Relaxed structures: Y2GeCl2

Sheets with different numbers of (0001) layers were taken from layered Y2GeCl2, stacked as in the bulk. Indices refer to the conventional cell of the ordered crystal (R-3m). Each sheet stands free in vacuum, and its atoms and in-plane lattice relaxed.

Y2GeCl2 (R-3m), relaxed in HSE06+D3 (VASP):
{"group": "R-3m", "cell": {"a": 4.065, "c": 28.151}, "sites": [["Cl", "6c", 0, 0, 0.2212], ["Ge", "3a", 0, 0, 0], ["Y", "6c", 0, 0, 0.3904]]}

Y2GeCl2 (R-3m), relaxed in rVV10 (VASP):
{"group": "R-3m", "cell": {"a": 4.096, "c": 27.414}, "sites": [["Cl", "6c", 0, 0, 0.2169], ["Ge", "3a", 0, 0, 0], ["Y", "6c", 0, 0, 0.3927]]}

Y2GeCl2 (R-3m), relaxed in vdW-DF2 (VASP):
{"group": "R-3m", "cell": {"a": 4.168, "c": 28.021}, "sites": [["Cl", "6c", 0, 0, 0.2184], ["Ge", "3a", 0, 0, 0], ["Y", "6c", 0, 0, 0.3917]]}

A sheet of Y2GeCl2 (R-3m), 1 layer, relaxed in HSE06+D3 (VASP):
5
Lattice="4.0617 0 0 -2.0308 3.5175 0 0 0 19.3821" pbc="T T F"
Cl 0 2.345 6.522
Y 2.031 1.172 8.083
Ge 0 0 9.691
Y 0 2.345 11.299
Cl 2.031 1.172 12.86

A sheet of Y2GeCl2 (R-3m), 1 layer, relaxed in rVV10 (VASP):
5
Lattice="4.0886 0 0 -2.0443 3.5409 0 0 0 19.3821" pbc="T T F"
Cl 0 2.361 6.483
Y 2.044 1.18 8.06
Ge 0 0 9.691
Y 0 2.361 11.323
Cl 2.044 1.18 12.899

A sheet of Y2GeCl2 (R-3m), 1 layer, relaxed in r2SCAN+D3(BJ) (our DFT code):
5
Lattice="4.0609 0 0 -2.0304 3.5168 0 0 0 19.3821" pbc="T T F"
Cl 0 2.345 6.513
Y 2.03 1.172 8.079
Ge 0 0 9.691
Y 0 2.345 11.303
Cl 2.03 1.172 12.869

A sheet of Y2GeCl2 (R-3m), 1 layer, relaxed in vdW-DF2 (VASP):
5
Lattice="4.1604 0 0 -2.0802 3.603 0 0 0 19.3821" pbc="T T F"
Cl 0 2.402 6.458
Y 2.08 1.201 8.052
Ge 0 0 9.691
Y 0 2.402 11.331
Cl 2.08 1.201 12.924

A sheet of Y2GeCl2 (R-3m), 2 layers, relaxed in HSE06+D3 (VASP):
10
Lattice="4.062 0 0 -2.031 3.5178 0 0 0 28.53" pbc="T T F"
Cl 0 2.345 6.389
Y 2.031 1.173 7.95
Ge 0 0 9.558
Y 0 2.345 11.165
Cl 2.031 1.173 12.718
Cl 0 0 15.812
Y 0 2.345 17.365
Ge 2.031 1.173 18.973
Y 0 0 20.58
Cl 0 2.345 22.141

A sheet of Y2GeCl2 (R-3m), 2 layers, relaxed in rVV10 (VASP):
10
Lattice="4.0915 0 0 -2.0457 3.5433 0 0 0 28.53" pbc="T T F"
Cl 0 2.362 6.475
Y 2.046 1.181 8.05
Ge 0 0 9.681
Y 0 2.362 11.31
Cl 2.046 1.181 12.877
Cl 0 0 15.653
Y 0 2.362 17.22
Ge 2.046 1.181 18.849
Y 0 0 20.48
Cl 0 2.362 22.055

A sheet of Y2GeCl2 (R-3m), 2 layers, relaxed in r2SCAN+D3(BJ) (our DFT code):
10
Lattice="4.0618 0 0 -2.0309 3.5176 0 0 0 28.53" pbc="T T F"
Cl 0 2.345 6.481
Y 2.031 1.173 8.046
Ge 0 0 9.657
Y 0 2.345 11.267
Cl 2.031 1.173 12.824
Cl 0 0 15.707
Y 0 2.345 17.263
Ge 2.031 1.173 18.873
Y 0 0 20.484
Cl 0 2.345 22.049

A sheet of Y2GeCl2 (R-3m), 2 layers, relaxed in vdW-DF2 (VASP):
10
Lattice="4.1622 0 0 -2.0811 3.6046 0 0 0 28.53" pbc="T T F"
Cl 0 2.403 6.327
Y 2.081 1.202 7.92
Ge 0 0 9.56
Y 0 2.403 11.2
Cl 2.081 1.202 12.791
Cl 0 0 15.739
Y 0 2.403 17.33
Ge 2.081 1.202 18.971
Y 0 0 20.61
Cl 0 2.403 22.203

A sheet of Y2GeCl2 (R-3m), 3 layers, relaxed in HSE06+D3 (VASP):
15
Lattice="4.0624 0 0 -2.0312 3.5181 0 0 0 37.678" pbc="T T F"
Cl 0 2.345 6.264
Y 2.031 1.173 7.825
Ge 0 0 9.432
Y 0 2.345 11.039
Cl 2.031 1.173 12.592
Cl 0 0 15.679
Y 0 2.345 17.232
Ge 2.031 1.173 18.839
Y 0 0 20.446
Cl 0 2.345 21.998
Cl 2.031 1.173 25.086
Y 0 0 26.639
Ge 0 2.345 28.246
Y 2.031 1.173 29.853
Cl 0 0 31.414

A sheet of Y2GeCl2 (R-3m), 3 layers, relaxed in rVV10 (VASP):
15
Lattice="4.0922 0 0 -2.0461 3.5439 0 0 0 37.678" pbc="T T F"
Cl 0 2.363 6.467
Y 2.046 1.181 8.042
Ge 0 0 9.672
Y 0 2.363 11.302
Cl 2.046 1.181 12.868
Cl 0 0 15.643
Y 0 2.363 17.209
Ge 2.046 1.181 18.839
Y 0 0 20.469
Cl 0 2.363 22.035
Cl 2.046 1.181 24.809
Y 0 0 26.376
Ge 0 2.363 28.006
Y 2.046 1.181 29.636
Cl 0 0 31.211

A sheet of Y2GeCl2 (R-3m), 3 layers, relaxed in r2SCAN+D3(BJ) (our DFT code):
15
Lattice="4.063 0 0 -2.0315 3.5186 0 0 0 37.678" pbc="T T F"
Cl 0 2.346 6.467
Y 2.031 1.173 8.032
Ge 0 0 9.643
Y 0 2.346 11.252
Cl 2.031 1.173 12.808
Cl 0 0 15.676
Y 0 2.346 17.23
Ge 2.031 1.173 18.839
Y 0 0 20.447
Cl 0 2.346 22.002
Cl 2.031 1.173 24.87
Y 0 0 26.426
Ge 0 2.346 28.035
Y 2.031 1.173 29.646
Cl 0 0 31.211

A sheet of Y2GeCl2 (R-3m), 3 layers, relaxed in vdW-DF2 (VASP):
15
Lattice="4.1635 0 0 -2.0817 3.6057 0 0 0 37.678" pbc="T T F"
Cl 0 2.404 6.211
Y 2.082 1.202 7.804
Ge 0 0 9.442
Y 0 2.404 11.081
Cl 2.082 1.202 12.671
Cl 0 0 15.61
Y 0 2.404 17.2
Ge 2.082 1.202 18.839
Y 0 0 20.478
Cl 0 2.404 22.068
Cl 2.082 1.202 25.007
Y 0 0 26.596
Ge 0 2.404 28.236
Y 2.082 1.202 29.874
Cl 0 0 31.467
